Relaxed structures from a DFT study of Se on W's site in free-standing monolayer WSSe (Janus 2H)

They can include metastable forms and reference structures, such as a clean host or a free molecule. Learned potentials proposed many of the starting structures, and made any amorphous part.

A slab (S36Se37W35, charge -2, net moment 2 μB), relaxed in HSE06:
108
Lattice="19.3317 0 0 -9.6658 16.7417 0 0 0 19" pbc="T T F"
Se 6.44 1.861 7.835
Se 9.666 1.865 7.825
Se 12.891 1.862 7.835
Se 4.834 4.647 7.833
Se 14.499 4.648 7.833
Se -1.613 4.668 7.83
Se 1.614 4.668 7.83
Se 8.055 4.652 7.828
Se 11.277 4.652 7.828
Se -3.222 7.443 7.814
Se 0 7.446 7.813
Se 3.222 7.442 7.815
Se 6.447 7.442 7.827
Se 9.666 7.446 7.833
Se 12.885 7.442 7.827
Se -4.825 10.221 7.822
Se -1.607 10.225 7.808
Se 1.607 10.225 7.808
Se 4.826 10.22 7.822
Se 8.06 10.245 7.843
Se 11.272 10.245 7.843
Se -6.403 12.992 7.824
Se -3.203 13.008 7.817
Se 0 13.013 7.808
Se 3.202 13.008 7.817
Se 6.402 12.991 7.824
Se -7.903 15.782 7.834
Se -4.786 15.792 7.828
Se -1.598 15.809 7.817
Se 1.598 15.809 7.817
Se 4.786 15.792 7.828
Se 7.902 15.782 7.834
Se 0 1.913 7.854
Se 3.202 1.858 7.878
Se 16.129 1.858 7.878
Se 9.666 13.063 7.897
W -1.599 2.848 9.547
W 1.599 2.847 9.547
W 4.838 2.796 9.535
W 8.058 2.792 9.52
W 11.274 2.792 9.52
W 14.494 2.797 9.535
W -3.226 5.608 9.52
W 0 5.612 9.517
W 3.226 5.607 9.52
W 6.447 5.583 9.52
W 9.666 5.581 9.52
W 12.885 5.584 9.52
W -4.825 8.368 9.515
W -1.61 8.378 9.507
W 1.61 8.378 9.507
W 4.825 8.368 9.515
W 8.053 8.375 9.525
W 11.28 8.375 9.524
W -6.417 11.143 9.531
W -3.204 11.149 9.51
W 3.205 11.149 9.51
W 6.418 11.143 9.531
W 0 11.154 9.503
W 9.666 11.158 9.547
W -4.791 13.921 9.528
W -1.594 13.943 9.509
W 1.594 13.943 9.509
W 4.79 13.92 9.528
W -3.186 16.726 9.524
W 0 16.738 9.514
W 3.186 16.726 9.524
W -7.905 13.912 9.574
W 7.905 13.911 9.574
W -6.319 16.728 9.569
W 6.318 16.728 9.568
Se 9.667 15.89 9.657
S 6.457 1.855 11.048
S 9.666 1.857 11.043
S 12.875 1.855 11.048
S 0 1.951 11.028
S 4.836 4.664 11.049
S 8.056 4.652 11.045
S 11.276 4.652 11.045
S 14.496 4.664 11.049
S 6.439 7.442 11.044
S 9.666 7.441 11.046
S 12.893 7.443 11.044
S -3.216 7.456 11.044
S 0 7.465 11.041
S 3.216 7.456 11.045
S -4.805 10.214 11.046
S -1.6 10.227 11.037
S 1.6 10.227 11.037
S 4.806 10.213 11.046
S -3.181 12.998 11.046
S 0 13.007 11.037
S 3.181 12.998 11.046
S -1.585 15.798 11.045
S 1.585 15.798 11.045
S 3.22 1.877 11.053
S 16.112 1.877 11.053
S -1.618 4.711 11.057
S 1.618 4.711 11.057
S 8.047 10.226 11.057
S 11.286 10.227 11.057
S -6.351 12.961 11.098
S 6.351 12.96 11.098
S 9.666 13.024 11.065
S -4.736 15.772 11.079
S 4.736 15.772 11.079
S -7.798 15.741 11.192
S 7.799 15.742 11.19

A slab (S36Se37W35, charge +2), relaxed in rev-vdW-DF2:
108
Lattice="19.4273 0 0 -9.7137 16.8245 0 0 0 19" pbc="T T F"
Se 6.482 1.878 7.818
Se 9.718 1.878 7.8
Se 12.961 1.873 7.815
Se -1.627 4.737 7.816
Se 1.635 4.7 7.836
Se 4.867 4.674 7.819
Se 8.102 4.678 7.802
Se 11.337 4.675 7.807
Se 14.572 4.662 7.826
Se -3.246 7.484 7.808
Se 0.004 7.492 7.807
Se 3.246 7.481 7.802
Se 6.484 7.476 7.802
Se 9.716 7.479 7.807
Se 12.949 7.475 7.801
Se -4.854 10.269 7.805
Se -1.619 10.28 7.792
Se 1.615 10.277 7.791
Se 4.85 10.265 7.801
Se 8.099 10.285 7.815
Se 11.324 10.286 7.82
Se -6.422 13.047 7.807
Se 6.424 13.037 7.798
Se -3.221 13.08 7.803
Se -0.004 13.082 7.789
Se 3.216 13.071 7.794
Se -4.822 15.891 7.831
Se -1.611 15.894 7.798
Se 1.604 15.891 7.798
Se 4.804 15.869 7.802
Se 16.223 1.837 7.893
Se 3.236 1.869 7.862
Se -0.047 2.006 7.886
Se 9.706 13.127 7.877
Se -7.99 15.784 7.879
Se 7.977 15.817 7.851
W 6.51 0.004 9.536
W 9.712 0.006 9.517
W 12.919 0.002 9.528
W 8.107 2.813 9.525
W 11.333 2.803 9.524
W -3.248 5.629 9.54
W 0.004 5.644 9.543
W 3.258 5.633 9.538
W 6.49 5.613 9.526
W 9.717 5.61 9.522
W 12.951 5.615 9.527
W -1.622 8.425 9.52
W 1.626 8.422 9.52
W 4.861 8.406 9.522
W 8.095 8.412 9.525
W 11.339 8.408 9.525
W 14.564 8.408 9.523
W -6.463 11.198 9.533
W -3.227 11.207 9.518
W -0.002 11.215 9.51
W 3.223 11.204 9.514
W 6.461 11.187 9.53
W 9.707 11.218 9.546
W -4.822 14.006 9.537
W -1.606 14.021 9.516
W 1.602 14.013 9.513
W 4.819 13.996 9.521
W 4.881 2.817 9.552
W 14.568 2.797 9.554
W 1.66 2.885 9.598
W -1.65 2.951 9.599
W -7.982 13.919 9.589
W 7.965 13.979 9.555
W 6.371 16.735 9.581
W -6.381 16.818 9.595
Se 0.584 0.333 9.689
S 3.288 1.896 11.134
S 6.508 1.878 11.081
S 9.718 1.873 11.067
S 12.935 1.87 11.082
S 16.2 1.85 11.089
S 4.881 4.694 11.082
S 8.108 4.68 11.07
S 11.331 4.675 11.066
S 14.556 4.681 11.082
S -1.632 4.793 11.125
S 1.647 4.754 11.107
S -3.245 7.501 11.072
S 0.004 7.517 11.073
S 3.246 7.5 11.074
S 6.482 7.478 11.07
S 9.716 7.476 11.065
S 12.951 7.478 11.074
S -4.842 10.266 11.068
S -1.612 10.286 11.065
S 1.611 10.284 11.062
S 4.836 10.265 11.066
S 8.092 10.269 11.08
S 11.332 10.268 11.077
S -6.379 13.015 11.117
S 6.392 13.024 11.097
S -3.202 13.069 11.069
S -0.001 13.078 11.061
S 3.204 13.066 11.063
S 9.701 13.11 11.073
S 4.749 15.843 11.1
S 7.948 15.814 11.075
S -4.77 15.871 11.104
S -1.593 15.885 11.071
S 1.594 15.879 11.063
S -0.048 2.124 11.211
S -7.896 15.715 11.206

A slab (S36Se37W35, charge +1, net moment 1 μB), relaxed in rev-vdW-DF2:
108
Lattice="19.4273 0 0 -9.7137 16.8245 0 0 0 19" pbc="T T F"
Se 6.471 1.875 7.824
Se 9.714 1.874 7.809
Se 12.958 1.875 7.827
Se -1.629 4.722 7.816
Se 1.629 4.723 7.815
Se 4.856 4.67 7.82
Se 8.095 4.672 7.813
Se 11.333 4.671 7.814
Se 14.571 4.669 7.822
Se -3.243 7.489 7.805
Se 0 7.499 7.802
Se 3.244 7.49 7.805
Se 6.48 7.472 7.81
Se 9.714 7.471 7.811
Se 12.948 7.471 7.811
Se -4.855 10.272 7.807
Se -1.617 10.285 7.799
Se 1.618 10.285 7.799
Se 4.855 10.273 7.808
Se 8.099 10.275 7.825
Se 11.328 10.275 7.825
Se -6.454 13.055 7.832
Se -3.224 13.075 7.809
Se 0 13.086 7.8
Se 3.225 13.075 7.811
Se 6.454 13.055 7.834
Se -4.801 15.868 7.817
Se -1.606 15.892 7.808
Se 1.607 15.892 7.81
Se 4.8 15.868 7.821
Se 3.21 1.863 7.879
Se 16.218 1.862 7.883
Se -0.001 1.974 7.867
Se 9.713 13.092 7.865
Se -7.949 15.851 7.867
Se 7.946 15.851 7.869
W 9.713 0.005 9.528
W 8.1 2.803 9.531
W 11.328 2.803 9.532
W -3.253 5.639 9.536
W 3.253 5.639 9.534
W 6.477 5.607 9.53
W 9.714 5.605 9.528
W 12.95 5.607 9.531
W 0 5.653 9.53
W -1.62 8.428 9.521
W 1.621 8.428 9.521
W 4.859 8.412 9.526
W 8.096 8.401 9.532
W 11.332 8.401 9.532
W 14.568 8.412 9.526
W -3.231 11.207 9.523
W 0 11.219 9.517
W 3.23 11.207 9.524
W 6.461 11.188 9.542
W 12.966 11.188 9.541
W -4.826 13.998 9.541
W -1.607 14.017 9.523
W 1.607 14.017 9.524
W 4.826 13.998 9.544
W -3.208 16.821 9.537
W 3.208 16.821 9.541
W 4.857 2.812 9.55
W 14.57 2.812 9.553
W -1.595 2.906 9.572
W 1.596 2.906 9.569
W 9.714 11.195 9.555
W -8.029 13.948 9.59
W 8.029 13.949 9.592
W -6.344 16.796 9.589
W 6.345 16.794 9.593
Se 9.714 16.139 9.667
S 3.23 1.875 11.084
S 6.489 1.874 11.08
S 9.713 1.87 11.076
S 12.938 1.875 11.083
S 16.198 1.874 11.087
S 0 2.006 11.074
S 4.864 4.687 11.082
S 8.097 4.673 11.071
S 11.329 4.673 11.072
S 14.564 4.687 11.084
S -1.632 4.768 11.097
S 1.632 4.767 11.096
S -3.24 7.503 11.072
S 0 7.515 11.071
S 3.24 7.503 11.072
S 6.476 7.473 11.072
S 9.714 7.467 11.074
S 12.952 7.473 11.072
S -4.84 10.265 11.076
S -1.612 10.286 11.067
S 1.612 10.286 11.067
S 4.84 10.265 11.077
S 8.089 10.256 11.085
S 11.339 10.256 11.084
S -6.415 13.024 11.107
S 6.416 13.024 11.109
S 9.714 13.043 11.125
S -3.207 13.066 11.074
S -0.001 13.08 11.069
S 3.206 13.065 11.076
S 4.754 15.849 11.116
S -4.755 15.85 11.113
S -1.596 15.884 11.074
S 1.595 15.884 11.076
S -7.857 15.808 11.199
S 7.858 15.808 11.201

A slab (S36Se37W35), relaxed in rev-vdW-DF2:
108
Lattice="19.4273 0 0 -9.7137 16.8245 0 0 0 19" pbc="T T F"
Se 6.474 1.876 7.829
Se 9.714 1.876 7.816
Se 12.954 1.876 7.829
Se -1.626 4.707 7.829
Se 1.626 4.707 7.829
Se 4.857 4.674 7.826
Se 8.095 4.674 7.82
Se 11.332 4.674 7.82
Se 14.57 4.674 7.826
Se -3.24 7.486 7.811
Se 0 7.491 7.81
Se 3.24 7.486 7.811
Se 6.479 7.474 7.82
Se 9.714 7.476 7.821
Se 12.949 7.474 7.819
Se -4.852 10.272 7.816
Se -1.616 10.282 7.806
Se 1.616 10.282 7.806
Se 4.852 10.272 7.816
Se 8.099 10.281 7.833
Se 11.328 10.28 7.833
Se -6.446 13.052 7.831
Se -3.222 13.075 7.814
Se 0 13.084 7.806
Se 3.222 13.075 7.815
Se 6.446 13.053 7.832
Se -4.805 15.874 7.828
Se -1.606 15.891 7.811
Se 1.606 15.891 7.811
Se 4.804 15.873 7.828
Se 0 1.929 7.886
Se 3.223 1.872 7.872
Se 16.205 1.872 7.873
Se 9.714 13.103 7.876
Se -7.943 15.848 7.859
Se 7.942 15.848 7.858
W 9.713 0.001 9.531
W 8.099 2.806 9.536
W 11.328 2.806 9.536
W -3.25 5.64 9.54
W 0 5.648 9.538
W 3.25 5.641 9.54
W 6.478 5.608 9.537
W 9.714 5.607 9.535
W 12.949 5.608 9.537
W -4.854 8.411 9.532
W -1.619 8.424 9.527
W 1.619 8.424 9.527
W 4.854 8.411 9.533
W 8.095 8.406 9.539
W 11.333 8.406 9.539
W -6.458 11.191 9.546
W -3.227 11.208 9.529
W 0 11.217 9.523
W 3.227 11.208 9.529
W 6.458 11.191 9.547
W -4.823 13.995 9.545
W -1.606 14.018 9.527
W 1.606 14.018 9.528
W 4.823 13.995 9.545
W -3.201 16.819 9.541
W 3.201 16.819 9.541
W 4.86 2.813 9.553
W 14.567 2.813 9.553
W -1.601 2.87 9.571
W 1.603 2.869 9.571
W 9.714 11.202 9.56
W -8.003 13.958 9.59
W 8.003 13.959 9.59
W -6.357 16.822 9.587
W 6.357 16.821 9.588
Se 9.714 16.102 9.654
S 3.244 1.884 11.095
S 6.491 1.871 11.082
S 9.714 1.87 11.077
S 12.937 1.871 11.082
S 16.184 1.884 11.094
S 0 1.972 11.061
S -1.631 4.748 11.094
S 1.631 4.748 11.094
S 4.862 4.689 11.085
S 8.098 4.674 11.078
S 11.33 4.674 11.078
S 14.565 4.689 11.085
S -3.236 7.5 11.079
S 0 7.509 11.078
S 3.236 7.5 11.08
S 6.474 7.475 11.077
S 9.714 7.471 11.079
S 12.954 7.475 11.077
S -4.836 10.266 11.08
S -1.611 10.284 11.072
S 1.611 10.284 11.072
S 4.836 10.266 11.081
S 8.088 10.264 11.089
S 11.339 10.264 11.089
S -6.406 13.026 11.114
S 6.407 13.026 11.115
S -3.205 13.067 11.079
S 0 13.08 11.072
S 3.205 13.067 11.08
S 9.714 13.063 11.114
S -4.762 15.858 11.106
S -1.595 15.883 11.079
S 1.594 15.883 11.079
S 4.761 15.858 11.106
S -7.858 15.813 11.193
S 7.857 15.813 11.194

A slab (S36Se37W35, charge -1, net moment 1 μB), relaxed in rev-vdW-DF2:
108
Lattice="19.4273 0 0 -9.7137 16.8245 0 0 0 19" pbc="T T F"
Se 0 1.93 7.849
Se 6.472 1.872 7.824
Se 9.714 1.873 7.815
Se 12.956 1.872 7.825
Se -1.621 4.693 7.826
Se 1.621 4.694 7.825
Se 4.856 4.672 7.824
Se 8.094 4.673 7.819
Se 11.334 4.673 7.819
Se 14.572 4.671 7.824
Se -3.238 7.483 7.809
Se 0 7.487 7.809
Se 3.238 7.483 7.809
Se 6.478 7.477 7.818
Se 9.714 7.478 7.82
Se 12.949 7.476 7.818
Se -4.852 10.275 7.814
Se -1.617 10.281 7.804
Se 1.616 10.281 7.805
Se 4.852 10.275 7.815
Se 8.099 10.287 7.831
Se 11.328 10.287 7.831
Se -6.45 13.062 7.83
Se -3.224 13.077 7.812
Se 0 13.083 7.803
Se 3.224 13.077 7.813
Se 6.45 13.061 7.83
Se -7.968 15.859 7.836
Se -4.816 15.875 7.817
Se -1.609 15.89 7.81
Se 1.61 15.89 7.81
Se 4.817 15.874 7.818
Se 7.967 15.858 7.836
Se 3.219 1.873 7.863
Se 16.209 1.873 7.864
Se 9.713 13.116 7.873
W 4.861 2.81 9.547
W 8.098 2.803 9.533
W 11.33 2.803 9.533
W 14.567 2.81 9.548
W -3.243 5.637 9.537
W 0 5.642 9.535
W 3.243 5.637 9.536
W 6.478 5.61 9.533
W 9.714 5.607 9.533
W 12.95 5.61 9.534
W -4.853 8.412 9.53
W -1.619 8.423 9.525
W 1.618 8.423 9.525
W 4.853 8.412 9.53
W 8.094 8.41 9.536
W 11.333 8.41 9.536
W -6.459 11.197 9.544
W -3.227 11.21 9.526
W 0 11.217 9.521
W 3.226 11.209 9.527
W 6.458 11.196 9.544
W -4.825 14.001 9.541
W -1.607 14.016 9.524
W 1.607 14.016 9.525
W 4.825 14.001 9.542
W -3.21 16.813 9.537
W 0 16.823 9.528
W 3.211 16.813 9.538
W -1.61 2.859 9.564
W 1.611 2.859 9.563
W 9.714 11.21 9.556
W -8.007 13.975 9.582
W 8.007 13.975 9.582
W -6.356 16.821 9.578
W 6.357 16.82 9.579
Se 9.713 16.151 9.676
S 3.24 1.888 11.086
S 6.488 1.866 11.077
S 9.714 1.867 11.072
S 12.94 1.866 11.078
S 16.188 1.888 11.087
S 0.001 1.971 11.079
S -1.627 4.735 11.089
S 1.627 4.735 11.089
S 4.86 4.686 11.078
S 8.096 4.673 11.073
S 11.331 4.673 11.073
S 14.567 4.686 11.078
S -3.235 7.496 11.075
S 0 7.506 11.074
S 3.235 7.496 11.075
S 6.473 7.477 11.073
S 9.714 7.473 11.075
S 12.954 7.477 11.073
S -4.837 10.269 11.076
S -1.611 10.284 11.069
S 1.61 10.284 11.069
S 4.836 10.268 11.077
S 8.089 10.27 11.085
S 11.338 10.27 11.085
S -6.411 13.036 11.107
S 6.411 13.035 11.108
S -3.207 13.07 11.076
S 0 13.079 11.069
S 3.207 13.069 11.076
S 9.714 13.075 11.105
S -4.77 15.859 11.11
S -1.598 15.881 11.074
S 1.598 15.881 11.075
S 4.771 15.859 11.111
S -7.871 15.823 11.195
S 7.871 15.822 11.197

A slab (S36Se37W35, charge -2), relaxed in rev-vdW-DF2:
108
Lattice="19.4273 0 0 -9.7137 16.8245 0 0 0 19" pbc="T T F"
Se -0.001 1.927 7.808
Se 6.469 1.87 7.816
Se 9.714 1.871 7.81
Se 12.958 1.87 7.818
Se -1.614 4.678 7.821
Se 1.613 4.678 7.82
Se 4.853 4.669 7.82
Se 8.093 4.673 7.816
Se 11.334 4.673 7.816
Se 14.574 4.669 7.821
Se -3.237 7.478 7.809
Se 0 7.484 7.806
Se 3.236 7.478 7.809
Se 6.477 7.48 7.816
Se 9.714 7.482 7.82
Se 12.95 7.48 7.817
Se -4.854 10.278 7.814
Se -1.617 10.28 7.802
Se 1.617 10.28 7.802
Se 4.854 10.279 7.814
Se 8.1 10.296 7.833
Se 11.327 10.296 7.833
Se -6.458 13.073 7.831
Se -3.228 13.08 7.809
Se 0 13.082 7.798
Se 3.229 13.08 7.81
Se 6.457 13.074 7.831
Se -7.991 15.869 7.822
Se -4.829 15.875 7.801
Se -1.613 15.889 7.806
Se 1.614 15.889 7.807
Se 4.83 15.875 7.802
Se 7.994 15.872 7.828
Se 3.217 1.869 7.855
Se 16.21 1.869 7.857
Se 9.714 13.133 7.877
W 4.86 2.806 9.541
W 8.097 2.8 9.526
W 11.33 2.8 9.527
W 14.567 2.806 9.543
W -3.235 5.63 9.533
W 0 5.636 9.531
W 3.235 5.63 9.532
W 6.477 5.612 9.529
W 9.714 5.608 9.528
W 12.951 5.612 9.529
W -4.852 8.413 9.528
W -1.617 8.422 9.522
W 1.617 8.422 9.522
W 4.852 8.413 9.528
W 8.094 8.415 9.534
W 11.333 8.415 9.535
W -6.457 11.203 9.544
W -3.226 11.212 9.524
W 0 11.217 9.516
W 3.226 11.212 9.524
W 6.458 11.204 9.544
W -4.826 14.01 9.538
W -1.607 14.015 9.519
W 1.607 14.015 9.519
W 4.826 14.011 9.539
W -3.22 16.805 9.53
W 0 16.821 9.522
W 3.22 16.805 9.531
W -1.622 2.847 9.553
W 1.622 2.846 9.552
W 9.714 11.221 9.556
W -8.012 13.993 9.578
W 8.012 13.992 9.579
W -6.349 16.817 9.572
W 6.348 16.817 9.574
Se 9.716 16.218 9.743
S 3.24 1.89 11.077
S 6.487 1.861 11.069
S 9.713 1.864 11.065
S 12.94 1.861 11.07
S 16.187 1.891 11.079
S -0.001 1.95 11.086
S -1.62 4.718 11.083
S 1.62 4.717 11.082
S 4.858 4.683 11.071
S 8.095 4.671 11.066
S 11.332 4.671 11.067
S 14.569 4.684 11.072
S -3.232 7.492 11.071
S 0 7.502 11.071
S 3.232 7.491 11.071
S 6.472 7.479 11.07
S 9.713 7.475 11.072
S 12.955 7.479 11.07
S -4.835 10.271 11.074
S -1.61 10.284 11.065
S 1.61 10.284 11.065
S 4.836 10.271 11.074
S 8.089 10.277 11.083
S 11.338 10.277 11.084
S -6.414 13.047 11.103
S 6.414 13.047 11.103
S -3.208 13.073 11.071
S 0 13.079 11.064
S 3.208 13.073 11.071
S 9.714 13.091 11.102
S -4.772 15.86 11.117
S -1.601 15.88 11.066
S 1.6 15.88 11.067
S 4.771 15.859 11.119
S -7.868 15.837 11.202
S 7.871 15.839 11.2
